Relaxed structures: Mn2BiTe

One point defect at a time was put into Mn2BiTe: Bi-on-Mn antisite; H interstitial. The perfect cell has 32 atoms. Its lattice was held, and the atoms relaxed.

Mn2BiTe (P-6m2), spin-polarized, relaxed in PBEsol:
{"group": "P-6m2", "cell": {"a": 4.161, "c": 5.626}, "sites": [["Bi", "1a", 0, 0, 0], ["Mn", "2h", "1/3", "2/3", 0.2591], ["Te", "1f", "2/3", "1/3", 0.5]]}

Mn2BiTe (P-6m2), spin-polarized, relaxed in r2SCAN (doubtful):
{"group": "P-6m2", "cell": {"a": 4.198, "c": 6.499}, "sites": [["Bi", "1a", 0, 0, 0], ["Mn", "2i", "2/3", "1/3", 0.2505], ["Te", "1d", "1/3", "2/3", 0.5]]}

A neutral Bi-on-Mn antisite in Mn2BiTe (P-6m2), 32-atom cell, spin-polarized, relaxed in PBEsol:
{"group": "P3m1", "cell": {"a": 8.322, "c": 11.251}, "sites": [["Bi", "1a", 0, 0, 0.1049], ["Bi", "1c", "2/3", "1/3", 0.0042], ["Bi", "1c", "2/3", "1/3", 0.5063], ["Bi", "3d", 0.1676, 0.3353, 0.5032], ["Bi", "3d", 0.1841, 0.3682, 0.9876], ["Mn", "1a", 0, 0, 0.3719], ["Mn", "1a", 0, 0, 0.6253], ["Mn", "1a", 0, 0, 0.8577], ["Mn", "3d", 0.0016, 0.5008, 0.6297], ["Mn", "3d", 0.0046, 0.5023, 0.3787], ["Mn", "3d", 0.5013, 0.0027, 0.1341], ["Mn", "3d", 0.5085, 0.0171, 0.8653], ["Te", "1b", "1/3", "2/3", 0.2541], ["Te", "1b", "1/3", "2/3", 0.7446], ["Te", "3d", 0.335, 0.1675, 0.7453], ["Te", "3d", 0.3535, 0.1767, 0.2664]]}

A neutral Bi-on-Mn antisite in Mn2BiTe (P-6m2), 32-atom cell, spin-polarized, relaxed in r2SCAN (doubtful):
{"group": "P3m1", "cell": {"a": 8.396, "c": 12.998}, "sites": [["Bi", "1a", 0, 0, 0.0877], ["Bi", "1c", "2/3", "1/3", 0.0082], ["Bi", "1c", "2/3", "1/3", 0.5092], ["Bi", "3d", 0.1647, 0.3294, 0.5016], ["Bi", "3d", 0.1867, 0.3734, 0.9902], ["Mn", "1a", 0, 0, 0.3713], ["Mn", "1a", 0, 0, 0.6255], ["Mn", "1a", 0, 0, 0.8629], ["Mn", "3d", 0.0051, 0.5026, 0.6244], ["Mn", "3d", 0.5001, 0.0003, 0.1347], ["Mn", "3d", 0.5015, 0.003, 0.3831], ["Mn", "3d", 0.5101, 0.0202, 0.8669], ["Te", "1b", "1/3", "2/3", 0.2613], ["Te", "1b", "1/3", "2/3", 0.7409], ["Te", "3d", 0.3348, 0.1674, 0.745], ["Te", "3d", 0.3427, 0.1714, 0.265]]}

A neutral H interstitial in Mn2BiTe (P-6m2), 32-atom cell, spin-polarized, relaxed in PBEsol:
{"group": "Amm2", "cell": {"a": 11.251, "b": 8.322, "c": 14.414}, "sites": [["Bi", "2a", 0, 0, 0.3326], ["Bi", "2a", 0, 0, 0.8351], ["Bi", "2b", 0.5, 0, 0.3306], ["Bi", "2b", 0.5, 0, 0.8365], ["Bi", "4d", 0, 0.25, 0.084], ["Bi", "4e", 0.5, 0.226, 0.5852], ["H", "2b", 0.5, 0, 0.0732], ["Mn", "4c", 0.1281, 0, 0.4987], ["Mn", "4c", 0.1305, 0, 0.0034], ["Mn", "4c", 0.3655, 0, 0.493], ["Mn", "4c", 0.377, 0, 0.0051], ["Mn", "8f", 0.1299, 0.2496, 0.7504], ["Mn", "8f", 0.3704, 0.2467, 0.7511], ["Te", "4c", 0.2488, 0, 0.6655], ["Te", "4c", 0.2529, 0, 0.1681], ["Te", "8f", 0.2501, 0.2458, 0.9174]]}

A neutral H interstitial in Mn2BiTe (P-6m2), 32-atom cell, spin-polarized, relaxed in r2SCAN (doubtful):
{"group": "Amm2", "cell": {"a": 12.998, "b": 8.396, "c": 14.542}, "sites": [["Bi", "2a", 0, 0, 0.334], ["Bi", "2a", 0, 0, 0.8362], ["Bi", "2b", 0.5, 0, 0.335], ["Bi", "2b", 0.5, 0, 0.8325], ["Bi", "4d", 0, 0.2473, 0.0836], ["Bi", "4e", 0.5, 0.2232, 0.5894], ["H", "2b", 0.5, 0, 0.0491], ["Mn", "4c", 0.1236, 0, 0.5006], ["Mn", "4c", 0.1279, 0, 0.0015], ["Mn", "4c", 0.368, 0, 0.498], ["Mn", "4c", 0.3789, 0, 0.0021], ["Mn", "8f", 0.1242, 0.2497, 0.2508], ["Mn", "8f", 0.3735, 0.25, 0.2517], ["Te", "4c", 0.2447, 0, 0.6681], ["Te", "4c", 0.2525, 0, 0.1676], ["Te", "8f", 0.2502, 0.2477, 0.9176]]}
